Relaxed crystal structures

SrTiO3 (Pm-3m), relaxed in PBE:
{"group": "Pm-3m", "cell": {"a": 3.937}, "sites": [["Sr", "1a", 0, 0, 0], ["Ti", "1b", 0.5, 0.5, 0.5], ["O", "3c", 0, 0.5, 0.5]]}

SrHfO3 (Pm-3m), relaxed in PBE:
{"group": "Pm-3m", "cell": {"a": 4.151}, "sites": [["Sr", "1a", 0, 0, 0], ["Hf", "1b", 0.5, 0.5, 0.5], ["O", "3c", 0, 0.5, 0.5]]}

LaAlO3 (Pm-3m), relaxed in PBE:
{"group": "Pm-3m", "cell": {"a": 3.812}, "sites": [["La", "1a", 0, 0, 0], ["Al", "1b", 0.5, 0.5, 0.5], ["O", "3c", 0, 0.5, 0.5]]}

LaScO3 (Pm-3m), relaxed in PBE:
{"group": "Pm-3m", "cell": {"a": 4.071}, "sites": [["La", "1a", 0, 0, 0], ["Sc", "1b", 0.5, 0.5, 0.5], ["O", "3c", 0, 0.5, 0.5]]}

EuHfO3 (Pm-3m), relaxed in PBE:
{"group": "Pm-3m", "cell": {"a": 4.145}, "sites": [["Eu", "1a", 0, 0, 0], ["Hf", "1b", 0.5, 0.5, 0.5], ["O", "3c", 0, 0.5, 0.5]]}

YbHfO3 (Pm-3m), relaxed in PBE:
{"group": "Pm-3m", "cell": {"a": 4.119}, "sites": [["Yb", "1a", 0, 0, 0], ["Hf", "1b", 0.5, 0.5, 0.5], ["O", "3c", 0, 0.5, 0.5]]}

BaZrO3 (Pm-3m), relaxed in PBE:
{"group": "Pm-3m", "cell": {"a": 4.227}, "sites": [["Ba", "1a", 0, 0, 0], ["Zr", "1b", 0.5, 0.5, 0.5], ["O", "3c", 0, 0.5, 0.5]]}
